Trigonal Zn3InGaSe6 from first principles

Zn3InGaSe6 was modelled from Zn3In2Se6 (R3; itself a constructed crystal) by replacing 50% of the In by Tl in an ordered pattern, then replacing Tl by Ga.

How was it computed?
The geometry is from r2SCAN (VASP, 450 eV cutoff) under symmetry constraints. Values from the hybrid HSE06 (VASP) and PBEsol (VASP) follow a separate relaxation.

Computing times, on virtual CPUs of a shared Intel Xeon server
Method | k-points | One run
r2SCAN (VASP) | 4×4×4 | not given
PBEsol (VASP) | 4×4×4 | not given
MS2 (GPAW) | 4×4×4 | 5.2 min on 4 CPUs
TASK (VASP) | 4×4×4 | not given
HSE06 (VASP) | 3×3×3 | not given
B3PW91 (VASP) | 2×2×2 | not given
One run is the wall time to compute the 11-atom cell from scratch, at fixed geometry with those k-points, plus any analysis of its bands, orbitals and charges, which differs between methods. Semilocal runs correct the energies, forces and stresses of HSE06 (VASP) for a coarse k-mesh, and a single run's time leaves them out.

The HSE06 k-mesh is coarse, which can put its gap about 0.05 eV off.

What does the calculation predict?
Property | r2SCAN | HSE06 | PBEsol
Band gap (eV) | 1.53 | 2.04 | 0.99
Formation energy (eV/atom) | −0.772 | −0.778 | −0.597
Volume per atom (Å³) | 24.80 | 25.12 | 24.16
Harmonic-mean electron mass (m_e) | 0.158 | 0.161 | 0.112
Harmonic-mean hole mass (m_e) | 0.40 | 0.43 | 0.31

In r2SCAN the gap is direct; the valence edge is mainly Se p.

What is known of its stability?
At 0 K, the machine-learned potential SevenNet-0 finds no imaginary vibration at the zone centre.

Where are the atoms?
The crystal is trigonal (R3). Its primitive cell in POSCAR format:
Zn3InGaSe6
1.0
3.4688 -2.0027 6.5436
0 4.0054 6.5436
-3.4688 -2.0027 6.5436
Zn Se Ga In
3 6 1 1
Direct
0.3127 0.6954 0.9943
0.6954 0.9943 0.3127
0.9943 0.3127 0.6954
0.7099 0.7099 0.7099
0.3678 0.3678 0.3678
0.054 0.054 0.054
0.901 0.1914 0.5344
0.1914 0.5344 0.901
0.5344 0.901 0.1914
0.8363 0.8363 0.8363
0.5002 0.5002 0.5002